Relaxed point defects in Ba4CaSbSi2 (I4/mcm)

Each is one defect in a periodic cell, named by the atoms that it adds and removes. Nearby atoms may have rearranged, and its site needn't be the most stable one. Unless it was free, the lattice is the bulk crystal's, which may come from another functional.

One Ca vacancy (Ba24Ca5Sb6Si12, net moment 3.7 μB), relaxed in r2SCAN:
47
Lattice="4.2112 4.2112 8.4191 -8.4223 8.4223 0 12.6335 -29.4781 8.4191" pbc="T T T"
Ca -4.211 4.211 0
Ba 1.391 -2.58 2.149
Ba -1.419 2.537 2.116
Ba -2.618 -1.425 2.206
Ba 2.688 -6.857 2.363
Sb -4.142 4.26 3.974
Sb 4.228 -12.59 4.355
Sb 0.075 0.134 4.497
Ba 5.809 -15.384 6.047
Ba 2.631 -9.851 6.089
Ba 1.526 -5.714 6.117
Ba -1.481 -2.682 6.075
Ba 2.717 -1.664 6.087
Ba -2.766 1.589 6.108
Ba -1.626 5.72 6.158
Ba 1.699 2.822 6.302
Ca 4.209 -12.62 8.106
Ca 0.045 -0.002 8.156
Si 7.724 -22.054 8.414
Si 9.378 -20.184 8.391
Si 5.251 -17.536 8.447
Si 3.391 -15.889 8.406
Si 7.535 -13.528 8.402
Si 5.113 -9.317 8.381
Si 0.887 -3.317 8.436
Si 5.031 -0.956 8.433
Si 3.171 0.691 8.391
Si -0.956 3.339 8.447
Si 0.699 5.209 8.424
Si 3.31 -7.528 8.457
Ca 8.377 -16.842 8.682
Ca 4.214 -4.224 8.732
Ba 6.723 -19.666 10.536
Ba 10.049 -22.565 10.68
Ba 11.188 -18.433 10.73
Ba 6.896 -11.131 10.721
Ba 5.791 -6.994 10.749
Ba 5.705 -15.181 10.752
Ba 9.903 -14.163 10.764
Ba 2.613 -1.46 10.792
Sb 8.347 -16.979 12.341
Sb 4.194 -4.255 12.484
Sb 12.564 -21.105 12.864
Ba 5.734 -9.988 14.475
Ba 11.04 -15.419 14.632
Ba 9.841 -19.382 14.722
Ba 7.032 -14.265 14.69
